Relaxed structures from a DFT study of these cases:
- tetrakis(dimethylamido)hafnium adsorbed on a full inhibitor layer of benzotriazole (bound by benzotriazole + OH* → C6H4N3* + H2O; 2.1 per nm²) on amorphous SiO2 with 4.1 OH per nm²
- the reaction O-H* + Hf(NMe2)4 → O-Hf(NMe2)3* + HNMe2 (Hf(NMe2)4 = tetrakis(dimethylamido)hafnium) at a full inhibitor layer of benzotriazole (bound by benzotriazole + OH* → C6H4N3* + H2O; 2.1 per nm²) on amorphous SiO2 with 4.1 OH per nm²
- the reaction [C6H4N3]* + Hf(NMe2)4 → NMe2* + [C6H4N3]Hf(NMe2)3 (Hf(NMe2)4 = tetrakis(dimethylamido)hafnium) at a full inhibitor layer of benzotriazole (bound by benzotriazole + OH* → C6H4N3* + H2O; 2.1 per nm²) on amorphous SiO2 with 4.1 OH per nm²
- tetrakis(dimethylamido)hafnium adsorbed on a full inhibitor layer of benzotriazole (bound by benzotriazole + OH* → C6H4N3* + H2O; 2.1 per nm²), less one molecule per cell, on amorphous SiO2 with 4.1 OH per nm²
- the reaction [C6H4N3]* + Hf(NMe2)4 → NMe2* + [C6H4N3]Hf(NMe2)3 (Hf(NMe2)4 = tetrakis(dimethylamido)hafnium) at a full inhibitor layer of benzotriazole (bound by benzotriazole + OH* → C6H4N3* + H2O; 2.1 per nm²), less one molecule per cell, on amorphous SiO2 with 4.1 OH per nm²
- the reaction O-H* + Hf(NMe2)4 → O-Hf(NMe2)3* + HNMe2 (Hf(NMe2)4 = tetrakis(dimethylamido)hafnium) at a full inhibitor layer of benzotriazole (bound by benzotriazole + OH* → C6H4N3* + H2O; 2.1 per nm²), less one molecule per cell, on amorphous SiO2 with 4.1 OH per nm²

They can include metastable forms and reference structures, such as a clean host or a free molecule. Learned potentials proposed many of the starting structures, and made any amorphous part.

A slab (C26H45HfN13O57Si29), relaxed in r2SCAN+rVV10 with the first 34 atoms held:
171
Lattice="12.0481 0 0 -0.1842 12.0409 0 0 0 30" pbc="T T F"
H 6.495 8.504 6
H 1.397 2.37 6.221
H 5.891 4.253 6.189
H 11.44 11.547 6.235
O 0.269 11.591 6.618
O 0.771 2.226 6.933
O 8.161 3.645 7.092
H 10.633 4.226 7.212
Si 6.606 3.958 7.436
Si 6.571 8.685 7.449
Si 0.771 0.764 7.654
O 7.192 10.182 7.744
H 2.94 4.14 7.884
Si 9.444 3.98 8.027
O 5.941 2.668 8.148
O 7.549 7.546 8.092
O 5.076 8.57 8.086
O 2.237 0.405 8.21
O 6.488 5.182 8.481
O 9.145 0.083 8.704
O 11.695 0.874 8.784
O 9.067 5.368 8.81
O 3.884 10.753 8.875
O 9.703 2.679 8.951
Si 7.654 6.183 8.968
Si 7.948 10.878 9.001
Si 3.326 0.06 9.346
Si 10.2 1.178 9.301
Si 4.285 9.267 9.312
O 8.806 9.659 9.647
O 2.968 8.441 9.835
O 6.863 11.426 10.101
O 5.329 9.28 10.562
O 2.308 11.819 10.685
Si 3.01 4.298 9.337
O 2.992 5.893 9.49
O 4.472 1.165 9.662
Si 5.366 2.516 9.667
O 4.384 3.748 9.988
O 1.802 3.595 10.162
O 7.333 6.43 10.537
Si 2.852 7.03 10.599
O 6.552 2.626 10.783
O 10.365 1.109 10.905
Si 9.213 9.469 11.205
O 1.427 6.804 11.351
O 10.707 9.993 11.433
O 11.749 3.293 11.599
O 4.147 7.039 11.589
Si 1.321 3.324 11.689
O 9.024 7.959 11.73
Si 7.112 11.482 11.702
O 9.063 3.168 11.814
Si 10.48 2.361 11.938
Si 4.972 8.413 11.923
O 7.964 0.857 12.036
Si 7.614 2.433 11.996
Si 7.662 7.1 11.964
Si 2.022 0.297 12.138
O 8.195 10.357 12.097
O 1.971 1.925 12.217
O 0.342 11.804 12.352
O 6.432 8.027 12.482
O 1.755 4.576 12.657
Si 11.444 10.577 12.746
O 5.869 11.29 12.713
Si 1.23 6.112 12.817
O 3.971 9.267 12.857
O 7.925 6.037 13.152
O 0.26 9.318 13.276
O 2.793 11.65 13.25
O 10.773 1.789 13.424
O 7.087 2.776 13.484
O 11.775 6.084 13.462
O 1.98 7.198 13.785
O 10.316 11.194 13.762
Si 3.385 10.309 13.949
H 4.003 2.148 14.206
Si 1.175 8.519 14.348
H 7.913 10.159 14.284
Si 10.226 0.63 14.393
Si 5.969 11.268 14.367
H 4.972 4.424 14.537
Si 8.364 6.202 14.7
O 8.728 1.001 14.772
Si 7.343 1.874 14.841
O 9.737 7.055 14.813
O 6.205 0.737 14.895
Si 11.274 6.637 14.914
O 2.271 9.567 14.87
O 7.169 10.32 14.872
O 4.577 10.699 14.947
H 2.535 2.679 15.037
C 3.537 2.254 15.198
N 5.86 7.136 15.315
O 0.122 7.9 15.417
C 4.533 4.411 15.547
O 8.604 4.846 15.476
H 3.607 5.008 15.526
H 3.428 1.25 15.615
N 7.172 7.215 15.553
H 8.007 4.048 15.668
N 11.111 0.532 15.927
N 0.057 11.937 15.939
N 0.372 4.394 15.981
O 7.302 2.82 16.112
N 4.338 3.081 16.064
N 11.548 5.395 16.139
H 5.232 4.979 16.189
H 3.177 7.405 16.169
C 5.313 7.686 16.414
N 7.536 7.772 16.715
C 3.966 7.78 16.806
N 10.508 0.69 17.109
H 1.91 2.256 17.072
C 0.506 3.908 17.231
C 0.249 11.665 17.24
C 6.363 8.102 17.279
H 2.153 10.621 17.329
N 11.112 5.627 17.38
H 6.677 11.271 17.408
Hf 5.688 2.887 17.557
H 7.943 4.711 17.553
C 1.281 2.843 17.725
H 4.281 11.495 17.682
H 7.92 0.6 17.757
C 1.307 11.003 17.887
C 11.363 0.117 17.971
C 3.715 8.309 18.047
C 7.019 0.08 18.086
N 5.876 0.964 18.105
C 11.741 4.687 18.105
H 3.652 5.126 18.105
H 8.778 2.661 18.182
N 7.438 4.291 18.333
C 4.641 0.267 18.4
H 3.788 0.954 18.354
H 2.693 8.366 18.401
C 6.083 8.674 18.534
C 8.36 3.311 18.95
H 6.376 6.033 18.858
C 4.762 8.761 18.895
C 1.215 2.598 19.072
C 3.807 4.797 19.137
H 7.032 11.698 19.085
N 4.598 3.586 19.187
H 6.882 9.002 19.187
C 1.197 10.85 19.247
C 7.117 5.364 19.287
H 4.464 11.864 19.409
C 11.086 11.988 19.364
H 1.801 1.79 19.491
H 9.18 3.816 19.465
C 11.704 4.43 19.488
H 8.015 5.94 19.535
H 2.812 4.653 19.582
H 7.808 2.71 19.678
H 4.28 5.632 19.683
H 1.986 10.342 19.79
H 10.418 0.322 19.916
C 0.415 3.381 19.944
H 4.502 9.174 19.863
C 0.076 11.332 19.976
H 6.701 4.924 20.191
H 11.113 5.046 20.155
C 4.68 3.093 20.54
H 5.267 2.172 20.585
H 3.677 2.876 20.948
H 0.421 3.145 21.002
H 0.049 11.171 21.047
H 5.137 3.82 21.237

A slab (C24H38HfN12O57Si29), relaxed in r2SCAN+rVV10 with the first 34 atoms held:
161
Lattice="12.0481 0 0 -0.1842 12.0409 0 0 0 30" pbc="T T F"
H 6.495 8.504 6
H 1.397 2.37 6.221
H 5.891 4.253 6.189
H 11.44 11.547 6.236
O 0.269 11.591 6.618
O 0.771 2.226 6.933
O 8.161 3.645 7.092
H 10.633 4.226 7.212
Si 6.606 3.958 7.436
Si 6.571 8.685 7.449
Si 0.771 0.764 7.654
O 7.192 10.182 7.744
H 2.94 4.14 7.884
Si 9.444 3.98 8.027
O 5.941 2.668 8.148
O 7.549 7.546 8.092
O 5.076 8.57 8.086
O 2.237 0.405 8.21
O 6.488 5.182 8.481
O 9.145 0.083 8.704
O 11.695 0.874 8.784
O 9.067 5.368 8.81
O 3.884 10.753 8.875
O 9.703 2.679 8.951
Si 7.654 6.183 8.968
Si 7.948 10.878 9.001
Si 3.326 0.06 9.346
Si 10.2 1.178 9.301
Si 4.285 9.267 9.312
O 8.806 9.659 9.647
O 2.968 8.441 9.835
O 6.863 11.426 10.101
O 5.329 9.28 10.562
O 2.308 11.819 10.685
Si 3.006 4.303 9.337
O 2.976 5.897 9.499
O 4.467 1.169 9.662
Si 5.36 2.519 9.662
O 4.382 3.754 9.985
O 1.803 3.597 10.164
O 7.3 6.463 10.517
Si 2.837 7.035 10.607
O 6.546 2.632 10.774
O 10.36 1.109 10.904
Si 9.222 9.475 11.203
O 1.414 6.808 11.367
O 10.722 9.985 11.431
O 11.746 3.296 11.587
O 4.134 7.045 11.597
Si 1.317 3.328 11.689
O 9.02 7.962 11.719
Si 7.125 11.477 11.71
O 9.056 3.178 11.783
Si 10.471 2.37 11.925
Si 7.666 7.1 11.946
Si 4.972 8.412 11.924
O 7.954 0.867 12.042
Si 7.612 2.443 11.98
Si 2.022 0.304 12.136
O 8.209 10.361 12.081
O 1.98 1.936 12.223
O 0.337 11.829 12.342
O 6.414 7.98 12.526
O 1.735 4.581 12.667
Si 11.448 10.593 12.742
O 5.902 11.271 12.749
Si 1.216 6.12 12.837
O 3.984 9.269 12.869
O 7.979 5.96 13.041
O 0.3 9.354 13.262
O 2.785 11.653 13.256
O 10.753 1.811 13.412
O 7.082 2.803 13.465
O 11.769 6.061 13.513
O 10.318 11.216 13.742
O 1.958 7.208 13.802
Si 3.387 10.316 13.956
Si 10.22 0.638 14.377
H 3.836 2.448 14.449
Si 1.172 8.542 14.358
Si 5.988 11.294 14.403
Si 8.458 5.946 14.578
O 8.739 1.053 14.795
Si 7.353 1.904 14.812
H 4.594 4.004 14.832
O 9.673 6.996 14.801
O 6.19 0.791 14.882
Si 11.238 6.666 14.933
O 2.293 9.56 14.892
O 4.582 10.718 14.944
H 2.844 3.796 15.028
O 7.253 10.519 15.005
C 3.817 3.301 15.143
O 8.935 4.519 15.073
H 7.287 9.564 15.189
O 0.062 7.957 15.392
N 7.089 6.575 15.537
H 8.352 3.943 15.628
N 5.989 5.833 15.699
N 11.174 0.578 15.867
N 7.033 7.815 16.025
N -0.091 11.7 15.979
O 7.28 2.853 16.097
H 3.122 0.962 16.209
N 11.484 5.553 16.289
C 5.134 6.658 16.339
N 4.016 2.851 16.518
N 0.65 5.037 16.502
H 3.268 5.55 16.534
C 5.806 7.884 16.58
H 2.002 2.239 16.703
C 3.806 6.46 16.761
C 3.02 1.85 16.852
N 10.905 1.301 16.955
H 5.507 0.305 17.2
C 5.212 8.908 17.335
C 0.303 11.825 17.254
Hf 5.793 3.196 17.438
N 10.69 5.672 17.357
C 3.233 7.481 17.477
H 5.743 9.825 17.546
H 1.848 10.333 17.479
C 0.647 4.773 17.823
H 2.213 7.372 17.829
C 3.94 8.672 17.79
C 11.766 0.812 17.867
H 3.111 1.532 17.891
C 1.273 11.106 17.971
H 2.617 3.964 18.245
H 8.048 4.328 18.212
C 5.739 0.32 18.268
C 11.436 5.17 18.355
H 3.457 9.421 18.403
H 6.491 11.803 18.421
H 7.693 6.025 18.523
C 1.659 4.263 18.656
N 6.027 4.714 18.747
N 5.843 1.679 18.762
C 7.449 5.002 18.844
H 4.748 11.814 18.782
C 11.959 1.15 19.218
C 1.44 11.445 19.29
H 5.392 6.636 19.356
H 4.186 5.352 19.513
C 5.249 5.574 19.602
H 11.385 1.94 19.684
C 11.159 5.059 19.73
C 0.863 0.436 19.903
H 7.817 4.873 19.874
H 2.173 10.92 19.893
C 1.376 4.184 19.996
H 10.204 5.37 20.135
C 6.059 1.703 20.193
H 6.977 1.164 20.47
H 6.141 2.731 20.547
C 0.118 4.575 20.528
H 5.227 1.218 20.727
H 2.132 3.808 20.676
H 5.539 5.445 20.657
H 1.046 0.662 20.947
H -0.042 4.49 21.596

A slab (C26H45HfN13O57Si29), relaxed in r2SCAN+rVV10 with the first 34 atoms held:
171
Lattice="12.0481 0 0 -0.1842 12.0409 0 0 0 30" pbc="T T F"
H 6.495 8.504 6
H 1.397 2.37 6.221
H 5.891 4.253 6.189
H 11.44 11.547 6.236
O 0.269 11.591 6.618
O 0.771 2.226 6.933
O 8.161 3.645 7.092
H 10.633 4.226 7.212
Si 6.606 3.958 7.436
Si 6.571 8.685 7.449
Si 0.771 0.764 7.654
O 7.192 10.182 7.744
H 2.94 4.14 7.884
Si 9.444 3.98 8.027
O 5.941 2.668 8.148
O 7.549 7.546 8.092
O 5.076 8.57 8.086
O 2.237 0.405 8.21
O 6.488 5.182 8.481
O 9.145 0.083 8.704
O 11.695 0.874 8.784
O 9.067 5.368 8.81
O 3.884 10.753 8.875
O 9.703 2.679 8.951
Si 7.654 6.183 8.968
Si 7.948 10.878 9.001
Si 3.326 0.06 9.346
Si 10.2 1.178 9.301
Si 4.285 9.267 9.312
O 8.806 9.659 9.647
O 2.968 8.441 9.835
O 6.863 11.426 10.101
O 5.329 9.28 10.562
O 2.308 11.819 10.685
Si 3.012 4.294 9.331
O 2.993 5.889 9.488
O 4.469 1.166 9.66
Si 5.369 2.513 9.673
O 4.382 3.747 9.99
O 1.795 3.585 10.135
O 7.294 6.473 10.513
Si 2.839 7.029 10.589
O 6.522 2.616 10.822
O 10.356 1.111 10.904
Si 9.214 9.475 11.206
O 1.401 6.802 11.322
O 10.702 10.009 11.447
O 11.725 3.305 11.553
O 4.126 7.041 11.595
Si 1.294 3.321 11.655
O 9.024 7.957 11.724
Si 7.117 11.465 11.716
O 9.027 3.162 11.803
Si 10.455 2.371 11.932
Si 7.658 7.111 11.941
Si 4.965 8.414 11.918
O 7.96 0.842 12.047
Si 7.595 2.41 12.034
Si 2.016 0.306 12.131
O 8.189 10.338 12.087
O 1.963 1.937 12.207
O 0.34 11.82 12.351
O 6.405 7.984 12.516
O 1.735 4.577 12.62
Si 1.219 6.112 12.788
Si 11.414 10.617 12.765
O 5.895 11.253 12.759
O 3.967 9.264 12.858
O 7.948 5.959 13.027
H 4.539 3.891 13.257
O 0.247 9.359 13.291
O 2.786 11.664 13.257
O 10.786 1.837 13.407
O 7.061 2.716 13.53
O 11.793 6.017 13.498
O 1.943 7.229 13.738
O 10.35 11.244 13.811
Si 3.382 10.317 13.945
H 4.226 6.17 14.087
C 4.258 4.029 14.295
Si 1.157 8.536 14.335
Si 6.015 11.22 14.417
Si 10.344 0.707 14.48
Si 8.558 5.727 14.483
H 4.235 1.921 14.74
O 9.035 4.224 14.675
O 8.809 1.026 14.845
C 4.074 5.346 14.773
Si 7.412 1.863 14.907
O 9.739 6.787 14.865
O 2.27 9.564 14.871
O 4.57 10.699 14.945
O 6.314 0.671 14.966
Si 11.327 6.582 14.954
H 7.108 9.314 14.97
O 7.193 10.283 14.975
H 0.727 2.13 15.069
C 4.09 2.929 15.104
H 9.759 4.087 15.371
O 0.091 7.904 15.396
H 1.365 0.517 15.463
N 7.32 6.165 15.684
C 0.654 1.3 15.774
N 6.813 7.396 15.752
N 11.333 0.818 15.856
C 3.686 5.604 16.069
O 7.247 2.659 16.281
N 11.641 5.437 16.288
C 3.775 3.183 16.444
H 7.296 3.627 16.41
N 10.939 4.298 16.416
H 3.513 6.61 16.433
H 11.55 10.881 16.559
H 0.981 1.66 16.757
N 7.159 5.409 16.773
C 10.984 11.787 16.828
C 3.553 4.499 16.92
H 9.93 11.507 16.915
C 6.256 7.446 16.977
H 5.357 9.414 17.101
H 3.344 11.485 17.078
N 0.312 5.782 17.355
H 1.686 10.969 17.394
N 3.653 2.371 17.519
H 7.369 0.331 17.598
C 6.478 6.199 17.623
C 5.55 8.48 17.61
C 11.208 3.872 17.657
H 5.702 11.423 17.651
H 11.516 0.077 17.813
H 3.034 9.898 17.791
C 2.71 10.948 17.791
H 10.024 2.072 17.911
C 0.062 4.802 18.243
N 3.312 4.444 18.261
C 6.467 11.891 18.275
C 10.723 2.76 18.367
N 3.377 3.184 18.574
H 6.992 11.091 18.819
C 6.016 5.962 18.927
C 5.118 8.236 18.89
N 2.781 11.545 19.113
N 6.055 0.817 19.173
H 7.691 2.15 19.181
Hf 4.071 1.195 19.319
H 6.167 5.005 19.411
H 4.58 9.013 19.423
C 5.351 6.994 19.539
C 0.523 4.63 19.561
C 11.185 2.616 19.65
H 0.863 10.898 19.726
C 7.068 1.573 19.881
H 1.227 5.325 19.994
C 1.914 10.867 20.051
H 10.841 1.778 20.247
C 0.052 3.535 20.237
H 2.183 9.804 20.153
H 7.738 0.914 20.454
H 4.97 6.857 20.544
H 6.608 2.273 20.584
H 1.974 11.329 21.038
H 3.106 3.769 21.087
N 3.866 1.83 21.23
H 0.382 3.355 21.253
H 4.514 11.993 21.71
C 3.456 3.068 21.845
C 4.359 0.872 22.202
H 4.288 3.539 22.393
H 2.647 2.91 22.575
H 5.214 1.27 22.77
H 3.582 0.588 22.927

A slab (C14H23N7O57Si29), relaxed in r2SCAN+rVV10 with the first 34 atoms held:
130
Lattice="12.0481 0 0 -0.1842 12.0409 0 0 0 30" pbc="T T F"
H 6.495 8.504 6
H 1.397 2.37 6.221
H 5.891 4.253 6.189
H 11.44 11.547 6.235
O 0.269 11.591 6.618
O 0.771 2.226 6.933
O 8.161 3.645 7.092
H 10.633 4.226 7.212
Si 6.606 3.958 7.436
Si 6.571 8.685 7.449
Si 0.771 0.764 7.654
O 7.192 10.182 7.744
H 2.94 4.14 7.884
Si 9.444 3.98 8.027
O 5.941 2.668 8.148
O 7.549 7.546 8.092
O 5.076 8.57 8.086
O 2.237 0.405 8.21
O 6.488 5.182 8.481
O 9.145 0.083 8.704
O 11.695 0.874 8.784
O 9.067 5.368 8.81
O 3.884 10.753 8.875
O 9.703 2.679 8.951
Si 7.654 6.183 8.968
Si 7.948 10.878 9.001
Si 3.326 0.06 9.346
Si 10.2 1.178 9.301
Si 4.285 9.267 9.312
O 8.806 9.659 9.647
O 2.968 8.441 9.835
O 6.863 11.426 10.101
O 5.329 9.28 10.562
O 2.308 11.819 10.685
Si 3.008 4.294 9.332
O 2.989 5.89 9.479
O 4.467 1.166 9.659
Si 5.365 2.515 9.667
O 4.379 3.747 9.986
O 1.797 3.592 10.155
O 7.292 6.478 10.51
Si 2.851 7.025 10.586
O 6.535 2.622 10.791
O 10.357 1.113 10.905
Si 9.219 9.487 11.206
O 1.42 6.792 11.333
O 10.708 10.008 11.47
O 11.73 3.301 11.58
O 4.142 7.033 11.582
Si 1.301 3.313 11.673
O 9.03 7.969 11.714
Si 7.114 11.473 11.716
O 9.028 3.168 11.801
Si 10.451 2.371 11.937
Si 7.672 7.115 11.93
Si 4.973 8.405 11.917
Si 7.587 2.427 12.016
Si 2.017 0.289 12.139
O 7.946 0.855 12.054
O 8.194 10.351 12.086
O 1.955 1.921 12.218
O 0.348 11.791 12.385
O 6.414 7.972 12.524
O 1.747 4.562 12.654
Si 1.235 6.103 12.795
Si 11.403 10.605 12.804
O 5.89 11.249 12.75
O 3.969 9.245 12.86
O 8.019 5.961 12.995
O 2.792 11.642 13.254
O 10.756 1.835 13.42
O 0.201 9.331 13.363
O 7.027 2.764 13.493
O 11.791 6.034 13.479
O 1.965 7.202 13.761
O 10.323 11.255 13.827
Si 3.388 10.299 13.947
Si 1.166 8.505 14.364
Si 5.993 11.267 14.409
Si 10.279 0.717 14.492
Si 8.548 5.787 14.491
O 8.976 4.276 14.726
O 6.226 0.738 14.916
O 8.747 1.071 14.85
Si 7.346 1.905 14.871
O 9.748 6.802 14.917
O 2.272 9.552 14.875
O 4.578 10.687 14.939
Si 11.331 6.551 14.953
O 7.229 10.428 14.999
H 0.708 2.043 15.083
H 7.239 9.459 15.054
O 0.131 7.836 15.443
H 1.249 0.392 15.458
H 9.529 4.152 15.549
N 7.218 6.313 15.556
C 0.595 1.217 15.786
N 11.248 0.822 15.89
N 6.993 7.593 15.851
N 6.296 5.447 15.977
H 6.838 3.688 16.118
O 7.185 2.778 16.206
N 11.65 5.318 16.217
C 5.836 7.564 16.542
C 5.389 6.216 16.606
H 11.448 10.878 16.569
N 10.723 4.455 16.656
H 0.959 1.548 16.765
C 10.871 11.776 16.841
N 0.766 5.277 16.859
H 9.816 11.494 16.891
H 5.458 9.625 17.115
H 3.816 4.859 17.222
C 4.176 5.879 17.227
C 5.111 8.603 17.15
C 11.321 3.8 17.658
H 11.374 0.049 17.839
C 0.59 4.318 17.789
C 3.468 6.911 17.791
C 3.936 8.25 17.765
H 3.332 9.018 18.232
H 2.51 6.709 18.251
H 9.833 2.39 18.367
C 10.833 2.784 18.496
C 1.456 3.834 18.788
H 2.457 4.225 18.912
C 11.695 2.33 19.461
C 0.963 2.848 19.605
H 11.372 1.549 20.139
H 1.592 2.446 20.389

A molecule (C12H22HfN6), relaxed in r2SCAN+rVV10:
41
C12H22HfN6
C -2.076 2.229 -4.074
C -2.413 3.477 -3.504
C -2.114 3.779 -2.193
C -1.462 2.793 -1.444
N -1.048 2.8 -0.142
N -0.497 1.64 0.051
N -0.513 0.832 -1.046
C -1.126 1.543 -2.02
C -1.433 1.246 -3.353
H -2.334 2.045 -5.11
H -2.918 4.211 -4.119
H -2.37 4.734 -1.752
H -1.177 0.291 -3.793
Hf 0.384 -0.364 0.599
C -0.753 -1.508 3.281
N -0.253 -0.382 2.52
C -0.326 0.848 3.29
H -1.8 -1.357 3.584
H -0.694 -2.424 2.692
H -0.17 -1.657 4.201
H 0.037 1.698 2.708
H 0.282 0.779 4.203
H -1.357 1.073 3.597
C -1.433 -2.529 -0.25
N -0.03 -2.238 -0.029
C 0.821 -3.353 -0.376
H -2.058 -1.669 0.019
H -1.773 -3.378 0.361
H -1.645 -2.77 -1.302
H 1.868 -3.099 -0.203
H 0.585 -4.241 0.228
H 0.706 -3.641 -1.431
C 3.026 -0.248 -0.648
N 2.385 -0.226 0.654
C 3.329 -0.073 1.738
H 2.283 -0.364 -1.447
H 3.578 0.681 -0.849
H 3.732 -1.085 -0.738
H 2.803 -0.057 2.693
H 4.051 -0.901 1.759
H 3.903 0.859 1.643

A slab (C20H42HfN10O58Si29), relaxed in r2SCAN+rVV10 with the first 34 atoms held:
160
Lattice="12.0481 0 0 -0.1842 12.0409 0 0 0 30" pbc="T T F"
H 6.495 8.504 6
H 1.397 2.37 6.221
H 5.891 4.253 6.189
H 11.44 11.547 6.236
O 0.269 11.591 6.618
O 0.771 2.226 6.933
O 8.161 3.645 7.092
H 10.633 4.226 7.212
Si 6.606 3.958 7.436
Si 6.571 8.685 7.449
Si 0.771 0.764 7.654
O 7.192 10.182 7.744
H 2.94 4.14 7.884
Si 9.444 3.98 8.027
O 5.941 2.668 8.148
O 7.549 7.546 8.092
O 5.076 8.57 8.086
O 2.237 0.405 8.21
O 6.488 5.182 8.481
O 9.145 0.083 8.704
O 11.695 0.874 8.784
O 9.067 5.368 8.81
O 3.884 10.753 8.875
O 9.703 2.679 8.951
Si 7.654 6.183 8.968
Si 7.948 10.878 9.001
Si 3.326 0.06 9.346
Si 10.2 1.178 9.301
Si 4.285 9.267 9.312
O 8.806 9.659 9.647
O 2.968 8.441 9.835
O 6.863 11.426 10.101
O 5.329 9.28 10.562
O 2.308 11.819 10.685
Si 3.008 4.3 9.329
O 2.997 5.895 9.466
O 4.465 1.167 9.657
Si 5.354 2.517 9.659
O 4.378 3.752 9.984
O 1.8 3.591 10.146
O 7.31 6.455 10.52
Si 2.848 7.024 10.581
O 6.527 2.621 10.779
O 10.336 1.114 10.905
Si 9.209 9.492 11.217
O 1.41 6.792 11.301
O 11.72 3.312 11.529
O 10.682 10.034 11.527
O 4.141 7.027 11.574
Si 1.293 3.32 11.663
O 9.02 7.973 11.717
Si 7.099 11.474 11.715
O 9.009 3.187 11.772
Si 10.438 2.404 11.89
Si 7.677 7.099 11.944
Si 4.97 8.398 11.917
Si 7.575 2.439 11.997
Si 2.009 0.287 12.139
O 7.919 0.864 12.077
O 8.191 10.369 12.093
O 1.936 1.921 12.209
O 0.336 11.793 12.387
O 6.411 7.958 12.518
O 1.712 4.572 12.64
O 5.866 11.233 12.73
Si 1.187 6.117 12.767
O 3.967 9.237 12.861
Si 11.412 10.607 12.851
O 8.031 5.963 13.034
O 2.769 11.625 13.255
O 10.729 1.879 13.38
O 11.731 6.09 13.395
O 0.176 9.332 13.417
O 7.022 2.802 13.476
O 1.942 7.194 13.736
O 10.383 11.309 13.925
Si 3.359 10.276 13.95
Si 10.241 0.773 14.429
Si 1.138 8.466 14.401
Si 5.972 11.227 14.389
Si 8.546 5.863 14.548
Si 7.3 1.902 14.82
O 8.958 4.331 14.83
O 6.235 0.711 14.858
O 8.744 1.146 14.857
O 9.752 6.862 14.915
O 2.262 9.516 14.881
O 4.553 10.686 14.935
Si 11.334 6.459 14.955
O 7.203 10.372 14.955
H 3.842 1.841 15.075
H 7.141 9.413 15.123
H 4.647 3.373 15.438
O 0.134 7.759 15.464
N 7.16 6.32 15.573
H 9.34 4.112 15.689
C 3.947 2.634 15.833
H 11.552 4.303 15.772
N 6.753 7.57 15.799
N 11.21 1.102 15.879
H 2.963 3.129 15.911
H 6.851 3.787 16.047
O 11.639 5.251 15.974
N 6.356 5.362 16.046
O 7.068 2.802 16.147
N 11.306 2.362 16.35
C 5.604 7.417 16.492
C 5.351 6.027 16.648
N 11.55 0.136 16.724
H 3.296 0.29 16.816
H 4.909 9.433 16.913
C 4.726 8.376 17.028
N 4.38 2.093 17.102
C 4.22 5.558 17.341
C 3.4 1.114 17.541
H 4.042 4.498 17.483
H 8.807 11.808 17.53
C 11.761 2.19 17.606
H 8.995 3.516 17.593
H 2.405 1.569 17.656
H 8.612 5.26 17.663
C 3.618 7.901 17.682
H 6.751 10.573 17.691
C 11.908 0.794 17.84
C 3.369 6.513 17.837
H 2.908 8.607 18.096
H 9.084 1.422 18.157
Hf 6.121 2.253 18.244
C 8.576 4.304 18.225
C 8.634 0.439 18.325
N 7.191 0.524 18.333
H 11.953 4.193 18.43
H 2.478 6.201 18.369
H 5.318 11.318 18.43
H 3.671 0.688 18.51
C 6.408 11.257 18.482
C 0.007 3.13 18.611
N 7.249 3.969 18.673
C 0.283 0.3 19.085
H 9.269 4.429 19.072
H 6.727 5.975 19.126
H 9.035 0.054 19.277
H 0.202 11.278 19.257
H 6.67 10.795 19.448
H 3.319 3.028 19.489
C 6.786 4.98 19.602
C 0.409 2.625 19.822
H 5.794 4.737 19.983
C 0.541 1.23 20.059
N 5.154 2.193 20.06
C 3.87 2.757 20.392
H 7.464 5.083 20.464
H 0.638 3.307 20.632
H 0.86 0.902 21.041
H 6.839 1.367 21.001
H 3.249 2.045 20.96
H 3.96 3.662 21.02
C 5.871 1.805 21.257
H 5.309 1.062 21.844
H 6.057 2.666 21.921
